Relaxed structures: amorphous Ge29Ga14Se40Te17

A learned potential made each cell by melting and quenching, and DFT then relaxed it at 0 K.

A cell of the glass, with its volume free (14 Ga, 29 Ge, 40 Se and 17 Te atoms), relaxed in r2SCAN+rVV10:
100
Lattice="14.0776 0 0 0 14.0776 0 0 0 14.0776" pbc="T T T"
Se 12.381 12.876 0.146
Ga 8.385 2.252 0.291
Se 1.097 4.973 0.4
Te 6.964 8.509 0.683
Ge 14.047 9.02 0.992
Ge 0.34 0.194 1.102
Ga 13.535 6.54 1.126
Se 8.557 12.222 1.117
Ga 2.764 11.646 1.331
Se 2.473 9.189 1.376
Ge 10.29 3.158 1.498
Te 10.773 8.933 1.558
Se 4.907 12.548 1.706
Ga 10.714 13.023 1.917
Se 6.862 1.365 1.973
Se 3.822 2.883 2.313
Ge 1.919 4.188 2.426
Ge 8.38 10.019 2.406
Se 9.203 4.93 2.653
Ge 13.605 10.681 2.849
Ge 6.914 3.984 3.018
Se 1.154 12.438 3.022
Se 10.621 1.096 3.145
Se 0.041 2.86 3.143
Se 12.584 5.788 3.236
Se 2.468 6.267 3.577
Se 11.669 11.74 3.73
Ga 8.296 0.927 3.819
Te 6.256 6.778 3.857
Ga 11.515 7.886 3.851
Se 4.706 10.506 4.321
Se 4.391 0.404 4.604
Ga 0.342 6.494 4.687
Te 13.739 9.094 5.018
Te 8.071 12.684 5.075
Te 0.507 1.655 5.312
Se 7.677 2.807 5.274
Ga 4.302 5.948 5.344
Ge 5.463 12.542 5.339
Se 9.945 7.436 5.521
Ga 5.857 8.665 5.62
Se 11.207 3.722 5.835
Ge 9.806 9.833 5.901
Ga 5.484 2.059 6.03
Se 3.734 3.75 6.182
Ge 2.822 10.543 6.56
Ge 13.404 3.522 6.671
Se 0.471 5.595 6.895
Se 1.044 12.272 6.851
Se 4.237 7.604 7.045
Se 7.541 9.679 7.108
Se 11.142 13.884 7.092
Ge 8.492 0.218 7.558
Te 7.584 5.534 7.571
Se 4.773 12.05 7.588
Ga 10.094 4.792 7.671
Ge 3.139 14.031 7.674
Te 11.543 9.946 8.298
Te 5.618 1.451 8.567
Ge 7.795 7.846 8.733
Ge 3.567 3.277 8.811
Ge 11.7 1.282 8.936
Se 13.647 2.621 8.904
Ga 10.645 12.302 8.982
Te 11.717 6.254 9.183
Te 9.463 2.598 9.274
Ge 0.692 11.654 9.26
Se 8.34 12.553 9.346
Te 2.322 9.354 9.357
Ge 10.064 8.206 9.658
Se 4.855 5.185 9.959
Te 2.458 13.498 10.258
Ge 4.343 11.424 10.439
Te 6.071 8.573 10.506
Se 12.193 13.588 10.509
Ge 6.845 3.738 11.014
Ge 10.503 4.419 11.084
Se 1.13 6.027 11.12
Se 8.437 5.643 11.451
Ge 1.402 8.369 11.571
Ge 3.284 5.219 11.804
Te 5.922 13.554 11.9
Te 10.015 9.079 12.112
Se 2.871 2.915 12.214
Se 9.226 0.904 12.512
Ge 7.358 9.862 12.477
Ge 8.357 12.347 12.512
Te 13.72 9.951 12.625
Ga 11.583 0.587 12.724
Se 4.447 10.491 12.787
Se 13.19 2.322 12.936
Ge 3.228 8.528 13.189
Se 12.101 6.237 13.293
Ge 11.384 3.882 13.455
Se 4.424 6.496 13.488
Se 6.457 3.696 13.569
Se 2.062 13.09 13.565
Ga 4.376 2.465 14.046
Ge 9.468 6.962 14.009
Ge 4.38 14.044 14.003

A cell of the glass, with its volume free (14 Ga, 29 Ge, 40 Se and 17 Te atoms), relaxed in r2SCAN+rVV10:
100
Lattice="14.2438 0 0 0 14.2438 0 0 0 14.2438" pbc="T T T"
Te 6.321 1.263 0.018
Ge 1.371 9.249 0.089
Ga 4.065 2.692 0.24
Te 14.176 4.008 0.469
Te 2.44 0.641 0.642
Se 6.841 10.999 0.721
Ge 4.637 11.957 0.746
Se 6.24 5.617 0.865
Ge 5.172 7.955 0.921
Se 2.654 7.174 1.129
Se 12.165 9.295 1.148
Ge 8.242 2.809 1.319
Te 10.501 5.573 1.471
Te 2.73 10.611 1.942
Ge 4.858 14.16 1.866
Te 10.39 1.385 2.425
Se 3.451 3.689 2.401
Se 13.8 12.661 2.806
Ge 5.502 4.932 2.992
Ge 12.453 10.683 3.029
Ge 11.305 3.699 3.116
Ge 13.769 3.858 3.168
Ge 2.961 1.303 3.317
Te 10.198 11.892 3.516
Te 7.307 3.251 3.818
Te 8.561 8.162 4.175
Te 0.321 1.697 4.341
Se 0.319 5.79 4.303
Se 7.431 13.964 4.297
Ge 12.237 14.065 4.334
Te 4.476 6.734 4.571
Se 13.593 9.509 4.702
Se 4.874 11.272 4.832
Ge 5.658 1.315 5.037
Ge 11.176 6.763 4.991
Ge 0.666 11.561 5.003
Se 10.347 4.468 5.103
Ge 8.926 10.489 5.357
Ge 6.95 12.035 5.576
Ge 6.71 7.25 5.863
Se 2.557 8.64 6.284
Ga 0.572 4.82 6.512
Se 13.398 13.118 6.589
Te 3.151 14.06 6.58
Se 2.745 3.723 6.717
Se 7.363 5.204 6.788
Ga 4.44 9.969 6.808
Se 10.228 0.431 6.875
Se 12.97 3.386 7.061
Se 6.452 1.908 7.447
Se 10.997 6.979 7.444
Se 6.511 8.943 7.481
Te 10.43 10.243 7.503
Ge 11.264 12.706 7.662
Se 6.959 12.41 7.923
Ga 8.145 0.262 7.979
Ge 1.965 1.727 7.974
Ge 1.656 12.073 8.015
Se 0.449 6.491 8.338
Ga 9.056 5.829 8.355
Ga 2.699 7.567 8.435
Ge 4.974 0.191 8.645
Ge 13.739 1.441 8.559
Se 9.921 3.535 8.938
Se 3.894 11.14 8.934
Ga 3.404 4.36 9.061
Ge 12.178 4.769 9.059
Se 4.631 6.322 9.073
Se 0.09 10.004 9.592
Se 3.512 2.091 9.879
Se 8.289 7.35 9.999
Ge 2.419 9.449 10.014
Se 1.372 13.566 9.987
Ge 1.233 4.917 10.139
Se 11.695 13.105 10.083
Te 7.954 0.447 10.665
Te 13.803 3.031 10.807
Ga 13.987 12.047 10.802
Se 7.995 10.701 10.898
Ga 9.406 2.645 11.13
Ga 9.568 12.688 11.283
Se 11.657 9.314 11.577
Te 0.817 6.85 11.92
Ga 9.058 6.377 11.951
Se 11.404 5.592 12.07
Se 7.984 4.21 12.418
Ge 3.026 9.715 12.429
Se 5.093 8.335 12.522
Ge 9.558 9.772 12.527
Se 4.227 11.938 12.538
Se 3.608 4.206 12.695
Ga 6.26 10.499 12.719
Se 10.857 1.867 12.886
Se 14.187 12.076 13.172
Ga 12.304 10.726 13.45
Ga 10.188 4.018 13.602
Se 10.074 11.954 13.59
Ge 2.004 5.505 13.807
Te 8.517 7.959 14.005
Ge 12.712 6.435 14.073

A cell of the glass, with its volume free (14 Ga, 29 Ge, 40 Se and 17 Te atoms), relaxed in r2SCAN+rVV10:
100
Lattice="14.12 0 0 0 14.12 0 0 0 14.12" pbc="T T T"
Ge 3.336 13.647 0.012
Te 5.797 0.075 0.338
Ge 6.609 5.153 0.526
Ga 2.941 6.144 0.537
Ga 10.663 6.833 0.463
Se 9.596 0.255 0.679
Te 11.9 9.151 0.687
Te 3.552 3.58 0.797
Se 0.482 6.304 0.75
Se 1.547 10.287 0.873
Te 13.35 2.345 1.072
Se 8.313 7.094 1.078
Ga 13.869 13.904 1.14
Se 8.141 3.427 1.544
Ga 4.114 9.606 1.571
Se 8.19 11.036 1.705
Se 2.036 13.805 2.023
Se 11.207 5.091 2.125
Se 3.913 7.4 2.309
Se 12.505 12.375 2.351
Ga 6.371 12.486 2.362
Ge 6.163 2.367 2.972
Ge 8.702 5.387 2.985
Ge 10.086 13.649 3.051
Ge 2.02 2.037 3.315
Se 4.58 11.186 3.259
Se 11.024 1.84 3.377
Se 13.868 7.491 3.929
Te 7.409 0.176 3.983
Te 10.502 9.599 4.049
Ge 12.272 5.77 4.16
Se 3.909 1.129 4.583
Ge 6.197 5.81 4.589
Ga 13.239 12.679 4.602
Se 13.797 4.053 4.775
Se 0.625 10.71 4.878
Ge 9.529 11.847 5.038
Se 0.367 0.563 5.091
Ge 12.8 9.242 5.127
Ge 12.536 1.982 5.203
Se 6.969 3.47 5.21
Te 3.461 5.175 5.167
Se 10.487 6.071 5.677
Ga 4.676 2.954 5.94
Se 3.61 9.165 6.145
Se 11.502 12.66 6.206
Se 5.192 12.644 6.582
Se 6.492 6.791 6.897
Ge 5.975 10.122 6.895
Ge 0.786 5.259 7.042
Ga 4.128 6.929 7.092
Se 11.421 2.154 7.209
Ge 1.616 10.255 7.254
Se 12.83 8.911 7.482
Te 2.641 12.867 7.553
Ge 11.554 6.905 7.654
Te 1.385 2.817 7.773
Se 8.303 0.61 7.943
Ga 6 0.157 8.254
Se 4.795 2.334 8.285
Te 8.614 11.269 8.449
Ge 7.11 3.521 8.838
Se 9.56 7.164 8.891
Ge 13.159 2.332 8.994
Te 13.049 5.369 9.025
Te 13.97 13.633 9.018
Se 2.835 6.281 9.097
Ge 11.03 12.784 9.242
Te 5.266 9.691 9.548
Ga 3.794 11.855 9.686
Ge 9.662 9.317 9.822
Se 10.174 3.454 9.974
Ga 8.897 1.438 10.134
Te 6.609 5.903 10.271
Se 5.341 13.484 10.495
Te 11.888 10.484 10.625
Ge 4.134 4.826 10.889
Ge 2.766 8.165 10.873
Ge 7.107 11.425 10.863
Se 1.893 11.343 11.216
Se 9.913 13.746 11.334
Ga 0.69 13.527 11.437
Te 6.744 2.324 11.463
Se 0.803 3.92 11.646
Se 0.238 7.898 11.565
Te 8.529 8.905 12.128
Se 2.455 0.941 12.322
Ge 10.051 3.666 12.396
Ge 7.684 4.636 12.391
Se 11.322 5.896 12.424
Ga 13.782 5.755 12.61
Se 4.03 6.767 12.575
Ge 10.454 10.629 12.964
Ge 11.324 1.103 13.052
Se 13.204 12.983 13.105
Se 4.966 10.141 13.445
Ge 2.966 11.32 13.362
Ge 1.359 2.764 13.648
Ge 8.539 12.293 13.768
Ga 0.211 8.556 13.89

A cell of the glass, with its volume free (14 Ga, 29 Ge, 40 Se and 17 Te atoms), relaxed in r2SCAN+rVV10:
100
Lattice="14.2194 0 0 0 14.2194 0 0 0 14.2194" pbc="T T T"
Te 10.152 5.649 0.395
Ga 11.359 7.96 0.423
Se 13.775 7.728 0.698
Se 7.159 11.173 0.676
Se 10.712 12.132 0.848
Ga 12.779 13.29 1.426
Se 9.362 1.384 1.507
Se 6.544 7.466 1.576
Se 0.53 11.911 1.635
Ge 1.944 13.849 1.718
Se 4.92 1.464 2.081
Ga 8.945 7.113 2.144
Ge 11.678 2.224 2.166
Te 3.046 5.059 2.17
Se 10.256 9.113 2.187
Ge 5.487 11.455 2.258
Te 3.529 9.641 2.409
Ge 4.165 13.531 2.713
Ge 9.759 13.453 2.91
Ga 5.447 5.868 3.046
Se 1.019 1.358 3.093
Se 6.936 3.88 3.058
Ga 3.09 2.565 3.159
Se 12.106 0.059 3.541
Ge 11.671 5.633 3.992
Ge 1.752 10.911 4.178
Te 0.574 8.382 4.258
Se 6.667 10.802 4.325
Se 10.619 3.309 4.485
Se 7.283 0.574 4.551
Se 9.279 6.696 4.571
Ga 4.825 9.054 4.643
Ge 8.574 4.459 4.744
Ga 6.061 2.651 5.063
Se 3.743 13.357 5.052
Se 5.426 6.857 5.218
Ge 2.27 5.2 5.391
Se 3.688 2.89 5.534
Ga 6.037 12.945 5.505
Te 0.068 3.643 5.777
Te 11.337 9.085 6.145
Se 3.357 10.055 6.329
Ge 13.052 11.13 6.343
Se 10.146 13.019 6.303
Te 12.805 5.912 6.462
Ge 1.565 8.482 6.625
Se 7.443 3.839 6.728
Ge 8.453 0.511 7.052
Ge 8.32 10.756 7.159
Se 0.731 13.855 7.581
Se 6.87 12.83 7.769
Se 11.713 2.345 7.884
Te 2.106 6.365 7.952
Se 0.115 9.881 8.12
Ge 11.412 12.087 8.089
Se 6.411 9.212 8.323
Ge 4.943 4.065 8.586
Te 9.528 6.446 8.552
Ge 10.927 8.64 8.663
Ge 2.372 1.267 8.791
Te 3.772 11.87 8.754
Ga 13.271 0.911 8.858
Ga 1.182 11.894 9.058
Ge 10.052 1.092 9.2
Se 9.737 10.689 9.353
Ge 7.519 7.624 9.701
Se 6.396 2.329 9.888
Se 11.753 13.555 10.004
Se 5.874 5.932 10.096
Se 3.776 13.922 10.359
Se 0.62 1.725 10.55
Ge 0.622 4.282 10.518
Se 3.2 4.376 10.545
Ge 3.623 6.992 10.588
Ge 5.195 9.951 10.556
Ge 7.987 4.076 10.839
Ge 12.283 8.094 10.796
Se 6.796 11.726 10.936
Te 0.695 8.237 11.185
Se 0.348 12.147 11.265
Se 11.941 5.879 11.53
Te 9.999 2.392 11.611
Ge 8.726 14.154 11.836
Ge 5.049 2.344 12.111
Te 7.668 8.387 12.205
Ga 2.418 12.93 12.186
Se 11.477 9.547 12.595
Ga 13.899 6.409 12.908
Ga 5.872 12.159 13.07
Se 0.778 4.319 13.156
Se 3.833 6.947 13.241
Se 3.677 11.199 13.222
Ge 14.002 9.902 13.277
Te 6.93 4.043 13.413
Te 6.601 0.459 13.453
Ga 6.243 6.578 13.459
Ge 3.345 4.472 13.601
Te 2.191 0.814 13.667
Te 12.782 0.844 13.723
Ge 10.27 0.031 13.851

A cell of the glass, with its volume free (14 Ga, 29 Ge, 40 Se and 17 Te atoms), relaxed in r2SCAN+rVV10:
100
Lattice="14.2689 0 0 0 14.2689 0 0 0 14.2689" pbc="T T T"
Se 5.471 9.757 0.022
Se 0.283 12.901 0.077
Ga 12.822 4.011 0.545
Ge 12.496 0.61 0.791
Te 0.453 5.644 0.999
Te 3.963 4.864 1.074
Ge 6.391 6.576 1.058
Te 2.055 9.328 1.161
Se 12.23 9.961 1.278
Se 3.984 13.025 1.445
Ga 5.825 3.094 1.515
Ge 8.091 10.841 1.455
Ga 0.098 11.014 1.598
Ge 10.485 11.8 1.722
Ga 1.661 13.6 1.905
Se 8.562 8.445 1.973
Te 7.925 4.521 2.253
Se 1.524 1.733 2.449
Se 11.846 2.756 2.405
Se 5.386 1.262 3.047
Se 11.288 6.436 3.222
Ge 4.346 10.012 3.212
Ga 13.772 6.223 3.299
Se 11.305 13.422 3.302
Se 5.178 7.534 3.436
Ga 12.056 8.784 3.495
Se 0.88 12.07 3.685
Ga 13.763 2.351 3.813
Ge 7.358 8.373 4.011
Ge 3.375 1.775 4.112
Se 0.012 8.349 4.226
Se 3.47 4.04 4.655
Se 10.367 9.926 4.663
Ga 13.048 12.695 4.775
Te 6.903 10.793 4.944
Se 13.934 4.459 5.003
Ge 6.243 5.049 5.075
Se 3.03 9.771 5.342
Ga 10.625 5.988 5.514
Se 3.263 0.213 5.864
Te 13.246 0.818 5.919
Te 8.194 6.905 6.02
Se 10.905 3.701 6.127
Ga 1.737 4.508 6.243
Te 6.901 2.709 6.301
Ge 4.997 10.063 6.559
Te 13.304 10.995 6.829
Se 2.27 6.675 6.941
Ga 11.085 9.524 6.883
Ge 4.598 6.068 7.026
Ga 1.332 0.803 7.165
Se 11.968 7.2 7.224
Te 9.082 13.594 7.429
Ge 9.063 3.362 7.53
Ge 2.034 11.618 7.653
Se 5.579 8.183 7.978
Se 1.146 3.057 8.13
Te 4.777 11.931 8.325
Se 9.369 9.964 8.434
Ge 9.714 1.371 8.876
Se 8.614 5.237 8.92
Ge 12.918 12.948 8.866
Se 1.218 13.615 9.089
Ga 10.74 6.289 9.154
Ge 10.272 12.099 9.21
Se 4.655 4.892 9.253
Te 1.458 9.445 9.371
Ge 6.373 2.885 9.602
Ga 2.946 3.247 9.775
Se 11.887 1.321 9.859
Ge 12.936 9.104 10.042
Te 4.385 1.068 10.098
Ge 4.578 9.519 10.058
Se 12.418 4.82 10.331
Ge 1.437 6.508 10.623
Se 6.969 9.322 10.669
Se 8.435 1.31 10.911
Se 10.352 7.851 10.982
Te 13.038 11.552 11.263
Ge 9.091 13.262 11.617
Ge 11.094 2.901 11.654
Se 1.842 3.97 11.829
Ge 1.187 10.363 11.919
Se 6.604 12.907 11.949
Ge 6.027 3.767 11.979
Ge 11.929 6.451 12.021
Se 3.212 11.895 12.024
Te 3.507 7.401 12.137
Se 13.916 7.79 12.193
Te 7.589 5.793 12.6
Ge 6.906 10.582 12.591
Ge 3.92 4.886 12.716
Ge 4.652 0.209 12.86
Se 13.103 2.312 13.102
Se 9.053 10.326 13.476
Se 6.455 2.01 13.671
Ge 9.114 3.953 13.844
Se 11.058 5.64 14.125
Te 10.067 13.903 14.209
Ge 3.529 11.167 14.267

A cell of the glass, with its volume free (14 Ga, 29 Ge, 40 Se and 17 Te atoms), relaxed in r2SCAN+rVV10:
100
Lattice="14.1905 0 0 0 14.1905 0 0 0 14.1905" pbc="T T T"
Te 13.285 0.224 0.321
Se 5.925 1.068 0.393
Se 8.156 4.26 0.391
Ge 6.062 5.83 0.366
Ga 4.334 2.894 0.623
Ge 10.638 8.325 0.747
Se 11.759 10.896 0.659
Te 8.121 9.894 0.864
Se 2.042 2.611 1.044
Se 13.833 7.699 0.95
Se 9.413 13.835 0.984
Ga 4.868 13.241 1.317
Ge 2.384 10.991 1.509
Ge 9.889 5.675 1.754
Ge 9.836 11.685 1.87
Se 2.52 13.495 1.912
Se 11.78 4.03 2.175
Ga 12.957 9.478 2.306
Se 4.966 4.483 2.37
Ga 7.23 3.732 2.575
Te 3.568 8.467 2.976
Se 11.058 8.356 3.254
Se 7.719 1.616 3.496
Se 1.365 4.926 3.549
Te 0.259 11.237 3.456
Te 5.989 12.612 3.57
Ge 13.172 6.011 3.716
Te 12.956 0.756 4.103
Te 8.654 5.393 4.174
Ga 5.156 10.248 4.242
Ge 11.472 2.88 4.321
Te 10.572 11.725 4.377
Se 7.037 8.793 4.586
Ga 1.817 9.53 4.653
Ge 9.089 2.844 4.987
Se 4.088 2.646 5.388
Ge 1.922 6.242 5.443
Se 4.212 6.767 5.37
Ga 8.712 10.167 5.511
Ge 0.879 3.161 5.579
Se 0.336 7.963 5.712
Ge 2.837 12.972 5.69
Ge 9.238 13.709 5.845
Te 12.524 4.513 6.048
Se 3.479 10.541 6.117
Ga 13.18 0.096 6.637
Ge 4.289 4.601 6.894
Se 0.507 12.389 6.927
Te 10.335 8.709 7.025
Se 7.784 11.936 6.951
Se 6.879 4.88 7.064
Se 1.64 4.857 7.33
Se 12.11 10.534 7.341
Ga 4.61 1.502 7.369
Ge 8.446 3.089 7.441
Se 10.981 14.117 7.677
Se 3.994 13.468 7.859
Se 7.055 1.136 7.974
Se 0.386 1.587 8.035
Te 6.522 8.52 8.314
Ge 8.645 10.322 8.794
Ge 1.448 13.615 8.966
Se 9.433 6.108 9.106
Ge 10.963 11.943 9.071
Se 4.138 3.085 9.195
Ge 6.915 5.768 9.443
Se 13.151 4.633 9.53
Ge 9.884 3.629 9.553
Se 3.235 6.472 10.071
Ge 6.121 1.973 10.165
Te 2.883 10.635 10.174
Ge 0.123 2.652 10.417
Te 13.313 12.209 10.488
Se 7.731 3.626 10.855
Te 13.958 8.193 10.879
Ge 6.259 8.814 10.87
Te 6.946 11.359 11.019
Ge 3.839 8.468 11.193
Se 11.973 1.736 11.267
Ga 9.693 7.06 11.329
Te 10.824 9.417 11.496
Ge 13.15 5.838 11.564
Se 8.532 0.508 11.701
Se 2.649 0.081 12.02
Ge 6.075 0.049 12.088
Ge 12.14 13.707 12.233
Ga 2.878 5.625 12.296
Se 7.484 7.355 12.338
Ga 2.954 11.926 12.437
Se 11.033 5.537 12.662
Ge 8.931 10.793 12.657
Se 4.85 4.292 12.84
Ge 9.768 13.121 12.924
Te 0.559 4.592 13.242
Ga 0.704 8.728 13.262
Se 3.082 7.868 13.435
Ge 12.454 2.751 13.551
Se 0.912 11.131 13.651
Se 4.749 11.373 13.957
Ga 1.723 0.526 14.14
